Relaxed structures from a DFT study of Ta((CH3)3CN)(N(CH3)2)3 adsorbed on Al-terminated Al3Ta(110) precovered with 15.1 H per nm²

They can include metastable forms and reference structures, such as a clean host or a free molecule. Learned potentials proposed many of the starting structures, and made any amorphous part.

A slab (Al88C10H55N4Ta25), relaxed in rev-vdW-DF2 with the first 64 atoms held:
182
Lattice="13.8361 0 0 -3.2695 13.4442 0 0 0 30" pbc="T T F"
Al 2.39 0.84 6
Al 9.308 0.84 6
Al 0.252 2.521 6
Al 7.17 2.521 6
Al 5.032 4.201 6
Al 11.95 4.201 6
Al 2.893 5.882 6
Al 9.811 5.882 6
Al 0.755 7.562 6
Al 7.673 7.562 6
Al -1.383 9.243 6
Al 5.535 9.243 6
Al 3.397 10.923 6
Al 10.315 10.923 6
Al 1.259 12.604 6
Al 8.177 12.604 6
Al 0 0 7.36
Ta 6.918 0 7.36
Al 4.78 1.681 7.36
Ta 11.698 1.681 7.36
Ta 2.642 3.361 7.36
Al 9.56 3.361 7.36
Al 0.503 5.042 7.36
Ta 7.421 5.042 7.36
Ta -1.635 6.722 7.36
Al 5.283 6.722 7.36
Ta 3.145 8.403 7.36
Al 10.063 8.403 7.36
Al 1.007 10.083 7.36
Ta 7.925 10.083 7.36
Ta -1.131 11.764 7.36
Al 5.787 11.764 7.36
Al 2.39 0.84 8.72
Al 9.308 0.84 8.72
Al 0.252 2.521 8.72
Al 7.17 2.521 8.72
Al 5.032 4.201 8.72
Al 11.95 4.201 8.72
Al 2.893 5.882 8.72
Al 9.811 5.882 8.72
Al 0.755 7.562 8.72
Al 7.673 7.562 8.72
Al -1.383 9.243 8.72
Al 5.535 9.243 8.72
Al 3.397 10.923 8.72
Al 10.315 10.923 8.72
Al 1.259 12.604 8.72
Al 8.177 12.604 8.72
Ta 0 0 10.079
Al 6.918 0 10.079
Ta 4.78 1.681 10.079
Al 11.698 1.681 10.079
Al 2.642 3.361 10.079
Ta 9.56 3.361 10.079
Ta 0.503 5.042 10.079
Al 7.421 5.042 10.079
Al -1.635 6.722 10.079
Ta 5.283 6.722 10.079
Al 3.145 8.403 10.079
Ta 10.063 8.403 10.079
Ta 1.007 10.083 10.079
Al 7.925 10.083 10.079
Al -1.131 11.764 10.079
Ta 5.787 11.764 10.079
Al 7.168 2.521 11.428
Al 11.945 4.209 11.449
Al 2.898 5.883 11.444
Al 9.808 5.896 11.427
Al -1.385 9.242 11.428
Al 3.391 10.931 11.449
Al 1.254 12.62 11.427
Al 8.18 12.605 11.444
Al 2.38 0.846 11.456
Al 9.306 0.84 11.464
Al 0.246 2.53 11.496
Al 5.028 4.191 11.484
Al 0.754 7.562 11.464
Al 7.664 7.568 11.455
Al 5.53 9.252 11.49
Al 10.31 10.911 11.48
Al 13.815 0.004 12.745
Al 5.263 6.727 12.746
Ta 6.929 0.01 12.819
Al 4.775 1.65 12.843
Al 9.547 3.428 12.826
Ta 7.404 5.045 12.812
Al 0.528 5.056 12.778
Ta -1.624 6.733 12.82
Al 10.059 8.372 12.839
Al 0.993 10.152 12.823
Ta -1.152 11.765 12.803
Al 5.81 11.777 12.772
Ta 11.673 1.703 12.869
Ta 2.646 3.357 12.913
Ta 3.121 8.427 12.87
Ta 7.928 10.078 12.915
H 10.34 2.052 14.144
H 1.775 8.793 14.13
Al 2.355 0.719 14.184
Al 7.139 2.545 14.154
Al 12.002 4.316 14.174
Al 9.818 5.882 14.184
Al 2.88 5.965 14.178
Al 7.643 7.455 14.185
Al 5.461 9.183 14.244
Al -1.417 9.275 14.153
Al 3.451 11.037 14.177
Al 1.267 12.595 14.183
Al 8.158 12.678 14.176
Al 9.091 0.687 14.318
Al 0.176 2.454 14.261
Al 5.156 4.365 14.271
Al 0.534 7.418 14.319
Al 10.424 11.073 14.256
H 1.804 3.216 14.549
H 3.629 3.431 14.469
H 7.072 9.983 14.549
H 8.903 10.129 14.481
H 12.345 1.628 14.59
H 7.058 5.18 14.617
H -1.343 6.639 14.641
H 3.775 8.354 14.603
H -1.489 11.913 14.601
H 3.937 13.361 14.639
H 0.983 1.164 15.24
H 6.264 7.906 15.243
H 3.738 0.281 15.294
H 8.431 2.048 15.3
H 5.838 3.05 15.291
H -0.526 3.787 15.262
H 10.628 4.67 15.271
H 4.26 5.546 15.288
H 9.019 7.026 15.309
H -0.13 8.783 15.3
H 11.116 9.772 15.286
H 4.765 10.508 15.259
H 2.081 11.384 15.275
H 9.54 12.271 15.268
H 1.477 6.418 15.375
H 6.767 13.106 15.367
H 11.226 1.901 16.607
H 2.086 4.343 16.553
H 3.588 2.393 16.651
H -1.574 12.232 16.789
H 12.07 0.487 17.307
C 11.613 1.456 17.546
H 11.749 4.17 17.502
C 1.91 4.228 17.641
H 9.882 11.729 17.586
C 3.378 2.33 17.738
H -1.036 10.767 17.663
H 0.892 4.607 17.837
C -1.21 11.852 17.756
H 3.469 1.281 18.046
H -0.248 12.341 17.976
N 2.056 2.842 18.052
H 10.738 1.278 18.205
N 12.583 2.331 18.176
H 2.628 4.891 18.165
H 4.167 2.916 18.253
C 12.017 3.645 18.442
H 10.443 10.326 18.536
C 10.284 11.416 18.561
N 0.784 0.131 18.899
C -2.237 12.158 18.86
Ta 0.54 1.9 18.977
H 12.725 4.289 18.99
H 11.098 3.573 19.058
H 9.534 11.645 19.332
H -1.445 10.619 20.196
C -1.682 11.694 20.219
H 0.964 4.437 20.38
H -0.766 12.251 20.466
N 0.539 2.427 20.911
H -2.419 11.868 21.015
C 0.797 3.812 21.272
H 0.163 0.555 21.788
H -0.05 4.252 21.836
H 1.702 3.903 21.905
C 0.357 1.592 22.085
H 1.255 1.607 22.734
H 13.34 1.945 22.697

A slab (Al88C10H55N4Ta25), relaxed in rev-vdW-DF2 with the first 64 atoms held:
182
Lattice="13.8361 0 0 -3.2695 13.4442 0 0 0 30" pbc="T T F"
Al 2.39 0.84 6
Al 9.308 0.84 6
Al 0.252 2.521 6
Al 7.17 2.521 6
Al 5.032 4.201 6
Al 11.95 4.201 6
Al 2.893 5.882 6
Al 9.811 5.882 6
Al 0.755 7.562 6
Al 7.673 7.562 6
Al -1.383 9.243 6
Al 5.535 9.243 6
Al 3.397 10.923 6
Al 10.315 10.923 6
Al 1.259 12.604 6
Al 8.177 12.604 6
Al 0 0 7.36
Ta 6.918 0 7.36
Al 4.78 1.681 7.36
Ta 11.698 1.681 7.36
Ta 2.642 3.361 7.36
Al 9.56 3.361 7.36
Al 0.503 5.042 7.36
Ta 7.421 5.042 7.36
Ta -1.635 6.722 7.36
Al 5.283 6.722 7.36
Ta 3.145 8.403 7.36
Al 10.063 8.403 7.36
Al 1.007 10.083 7.36
Ta 7.925 10.083 7.36
Ta -1.131 11.764 7.36
Al 5.787 11.764 7.36
Al 2.39 0.84 8.72
Al 9.308 0.84 8.72
Al 0.252 2.521 8.72
Al 7.17 2.521 8.72
Al 5.032 4.201 8.72
Al 11.95 4.201 8.72
Al 2.893 5.882 8.72
Al 9.811 5.882 8.72
Al 0.755 7.562 8.72
Al 7.673 7.562 8.72
Al -1.383 9.243 8.72
Al 5.535 9.243 8.72
Al 3.397 10.923 8.72
Al 10.315 10.923 8.72
Al 1.259 12.604 8.72
Al 8.177 12.604 8.72
Ta 0 0 10.079
Al 6.918 0 10.079
Ta 4.78 1.681 10.079
Al 11.698 1.681 10.079
Al 2.642 3.361 10.079
Ta 9.56 3.361 10.079
Ta 0.503 5.042 10.079
Al 7.421 5.042 10.079
Al -1.635 6.722 10.079
Ta 5.283 6.722 10.079
Al 3.145 8.403 10.079
Ta 10.063 8.403 10.079
Ta 1.007 10.083 10.079
Al 7.925 10.083 10.079
Al -1.131 11.764 10.079
Ta 5.787 11.764 10.079
Al 2.348 0.838 11.41
Al 11.948 4.214 11.443
Al 2.882 5.886 11.41
Al 7.652 7.559 11.45
Al 5.532 9.231 11.426
Al 3.425 10.924 11.45
Al 10.299 10.917 11.428
Al 1.266 12.581 11.447
Al 8.174 12.604 11.434
Al 9.299 0.842 11.471
Al 0.242 2.577 11.498
Al 7.185 2.552 11.457
Al 5.032 4.231 11.491
Al 9.8 5.886 11.497
Al 0.736 7.551 11.471
Al -1.394 9.236 11.451
Al 9.571 3.36 12.743
Al 5.242 6.759 12.736
Al 10.048 8.446 12.743
Ta 11.671 1.686 12.845
Al 0.502 5.051 12.759
Ta 3.109 8.402 12.816
Ta 7.905 10.088 12.789
Ta -1.178 11.703 12.835
Al 5.759 11.747 12.795
Ta 6.936 0.091 12.871
Al 0.054 0.179 12.893
Al 4.553 1.412 12.888
Ta 2.649 3.411 12.882
Ta 12.153 6.741 12.922
Al 1.069 10.216 12.901
Ta 7.417 5.095 13.002
H 6.134 1.375 13.998
H 4.085 2.985 14.05
H -2.634 12.116 13.954
Al 2.328 0.782 14.106
Al 2.865 5.918 14.119
H 1.776 8.731 14.095
Al 5.417 9.3 14.147
Al 8.116 12.573 14.131
Al 9.236 0.81 14.223
Al 11.924 4.219 14.153
Al 7.63 7.684 14.18
Al -1.405 9.299 14.158
Al 3.334 11.114 14.156
Al 7.303 2.753 14.301
Al 5.15 4.425 14.315
Al 9.732 5.878 14.321
Al 0.572 7.411 14.305
Al 10.065 10.729 14.264
H 12.484 2.262 14.371
H 11.093 7.058 14.432
Al 1.058 12.564 14.416
H 10.969 1.36 14.505
Al 0.52 2.619 14.546
H 3.761 8.444 14.538
H 2.126 3.65 14.644
H 8.27 4.691 14.614
H 6.628 5.618 14.596
H -0.951 6.418 14.597
H 8.047 10.003 14.62
H -0.698 11.499 14.594
H 4.305 13.305 14.588
H -0.547 4.067 15.14
H 6.219 8.132 15.239
H 10.588 4.687 15.326
H 8.941 7.206 15.314
H -0.132 8.777 15.32
H 11.005 9.726 15.328
H 4.58 10.559 15.26
H 9.414 12.113 15.261
H 6.742 12.992 15.251
H 8.53 2.077 15.364
H 5.923 3.133 15.393
H 4.215 5.432 15.383
H 1.521 6.396 15.372
H 5.537 1.063 16.366
N 0.929 12.841 16.41
H 12.958 0.737 16.463
N 0.625 2.246 16.515
H 3.866 2.865 16.535
H 3.053 12.933 16.627
H 12.34 2.398 16.752
H 0.046 10.937 16.751
C 5.427 0.09 16.867
Ta 2.326 0.676 16.908
H 1.706 4.049 16.907
H 1.83 10.963 16.88
C 13.164 1.689 16.969
C 0.901 11.527 17.096
H -0.044 4.164 17.185
C 0.833 3.5 17.284
H 9.509 11.739 17.322
H -2.194 10.225 17.383
C 3.98 2.885 17.638
N -1.899 12.89 17.787
H 5.061 2.806 17.853
H 5.399 0.249 17.959
H 3.627 3.874 17.985
H 13.185 1.516 18.057
H 0.823 11.662 18.189
N 3.227 1.801 18.252
H 0.98 3.277 18.354
C -2.093 10.522 18.436
C 9.717 11.977 18.374
C -2.605 11.957 18.65
H 9.279 12.957 18.601
H -1.041 10.426 18.733
H 11.151 9.823 19.047
H 9.218 11.226 19.005
C 3.304 1.816 19.699
H 4.354 1.729 20.037
H 2.727 0.987 20.12
H 2.908 2.768 20.104
C -2.364 12.359 20.116
H -2.721 13.384 20.299
H -1.292 12.308 20.358
H 10.934 11.679 20.795

A slab (Al88C10H55N4Ta25), relaxed in rev-vdW-DF2 with the first 64 atoms held:
182
Lattice="13.8361 0 0 -3.2695 13.4442 0 0 0 30" pbc="T T F"
Al 2.39 0.84 6
Al 9.308 0.84 6
Al 0.252 2.521 6
Al 7.17 2.521 6
Al 5.032 4.201 6
Al 11.95 4.201 6
Al 2.893 5.882 6
Al 9.811 5.882 6
Al 0.755 7.562 6
Al 7.673 7.562 6
Al -1.383 9.243 6
Al 5.535 9.243 6
Al 3.397 10.923 6
Al 10.315 10.923 6
Al 1.259 12.604 6
Al 8.177 12.604 6
Al 0 0 7.36
Ta 6.918 0 7.36
Al 4.78 1.681 7.36
Ta 11.698 1.681 7.36
Ta 2.642 3.361 7.36
Al 9.56 3.361 7.36
Al 0.503 5.042 7.36
Ta 7.421 5.042 7.36
Ta -1.635 6.722 7.36
Al 5.283 6.722 7.36
Ta 3.145 8.403 7.36
Al 10.063 8.403 7.36
Al 1.007 10.083 7.36
Ta 7.925 10.083 7.36
Ta -1.131 11.764 7.36
Al 5.787 11.764 7.36
Al 2.39 0.84 8.72
Al 9.308 0.84 8.72
Al 0.252 2.521 8.72
Al 7.17 2.521 8.72
Al 5.032 4.201 8.72
Al 11.95 4.201 8.72
Al 2.893 5.882 8.72
Al 9.811 5.882 8.72
Al 0.755 7.562 8.72
Al 7.673 7.562 8.72
Al -1.383 9.243 8.72
Al 5.535 9.243 8.72
Al 3.397 10.923 8.72
Al 10.315 10.923 8.72
Al 1.259 12.604 8.72
Al 8.177 12.604 8.72
Ta 0 0 10.079
Al 6.918 0 10.079
Ta 4.78 1.681 10.079
Al 11.698 1.681 10.079
Al 2.642 3.361 10.079
Ta 9.56 3.361 10.079
Ta 0.503 5.042 10.079
Al 7.421 5.042 10.079
Al -1.635 6.722 10.079
Ta 5.283 6.722 10.079
Al 3.145 8.403 10.079
Ta 10.063 8.403 10.079
Ta 1.007 10.083 10.079
Al 7.925 10.083 10.079
Al -1.131 11.764 10.079
Ta 5.787 11.764 10.079
Al 2.394 0.84 11.445
Al 9.305 0.854 11.426
Al 11.95 4.201 11.428
Al 2.89 5.889 11.45
Al 0.752 7.576 11.427
Al 7.676 7.563 11.445
Al 3.395 10.923 11.428
Al 0.252 2.521 11.466
Al 7.162 2.526 11.453
Al 5.027 4.211 11.488
Al 9.807 5.871 11.483
Al -1.393 9.247 11.453
Al 5.534 9.243 11.464
Al 10.309 10.93 11.49
Al 1.255 12.593 11.491
Al 8.172 12.61 11.451
Al 4.759 1.685 12.745
Al 10.042 8.406 12.747
Al 0.024 0.009 12.775
Ta 6.899 0.004 12.812
Ta 11.711 1.689 12.82
Al 9.559 3.328 12.836
Al 0.494 5.108 12.826
Al 5.307 6.733 12.771
Ta 12.182 6.723 12.811
Ta 3.157 8.411 12.819
Al 1.003 10.05 12.844
Al 5.774 11.833 12.827
Ta 2.621 3.386 12.864
Ta 7.428 5.037 12.915
Ta 7.899 10.105 12.876
Ta -1.127 11.757 12.909
H 6.567 10.469 14.145
Al 9.318 0.841 14.185
Al 2.382 0.916 14.18
Al 7.142 2.413 14.176
H 1.302 3.728 14.155
Al 4.976 4.156 14.233
Al 11.921 4.225 14.153
Al 2.948 5.992 14.177
Al 0.77 7.554 14.186
Al 7.66 7.629 14.183
Al -1.414 9.124 14.181
Al 3.368 10.94 14.15
Al 10.241 10.859 14.242
Al 8.231 12.719 14.18
Al 0.043 2.375 14.313
Al 9.936 6.04 14.274
Al 5.329 9.089 14.311
Al 1.396 12.772 14.296
H 8.445 5.045 14.457
H -1.971 11.631 14.543
H -0.141 11.849 14.465
H 6.526 0.142 14.608
H 11.998 1.595 14.638
H 3.304 3.332 14.58
H 6.592 4.95 14.563
H 11.842 6.875 14.616
H 3.439 8.316 14.638
H 8.559 10.04 14.606
H 5.76 2.859 15.22
H 11.049 9.584 15.245
H 3.756 0.513 15.289
H 8.518 1.996 15.299
H -0.621 3.732 15.296
H 10.624 4.723 15.291
H 4.267 5.468 15.256
H 1.585 6.343 15.281
H 9.041 7.21 15.296
H -0.033 8.678 15.306
H 4.664 10.448 15.292
H 2.079 11.442 15.294
H 9.548 12.185 15.26
H 6.861 13.073 15.28
H 0.985 1.353 15.353
H 6.266 8.064 15.371
H -0.361 10.741 16.535
H -1.942 12.642 16.64
H 3.046 2.817 16.745
H 4.234 13.304 16.656
H 6.615 1.26 17.333
H 5.417 3.408 17.506
C 7.097 0.307 17.588
H 2.465 4.278 17.594
C -0.197 10.856 17.625
H 3.784 11.039 17.581
C 2.679 3.203 17.709
C -1.745 12.69 17.731
H 0.835 10.52 17.824
H 1.738 2.686 17.95
N -0.404 12.231 18.047
H 1.383 0.283 18.06
H -0.889 10.159 18.141
H 7.963 0.518 18.249
H -2.511 12.058 18.226
N 2.88 12.855 18.223
H 4.817 4.82 18.42
C 5.014 3.737 18.476
C 3.486 11.564 18.511
C 3.728 2.959 18.808
N 4.026 1.552 18.88
Ta 1.061 13.238 18.985
H 2.791 10.902 19.056
H 4.392 11.673 19.14
H 5.779 3.556 19.245
H 2.897 4.504 20.113
C 3.171 3.438 20.161
H 2.278 2.857 20.432
H 0.732 10.701 20.397
N 1.035 12.734 20.925
H 3.922 3.31 20.954
C 0.84 11.339 21.289
H 4.549 1.185 21.797
H 1.691 10.948 21.881
H -0.078 11.205 21.895
C 4.402 0.141 22.096
H 3.485 0.081 22.717
H 1.983 13.284 22.74
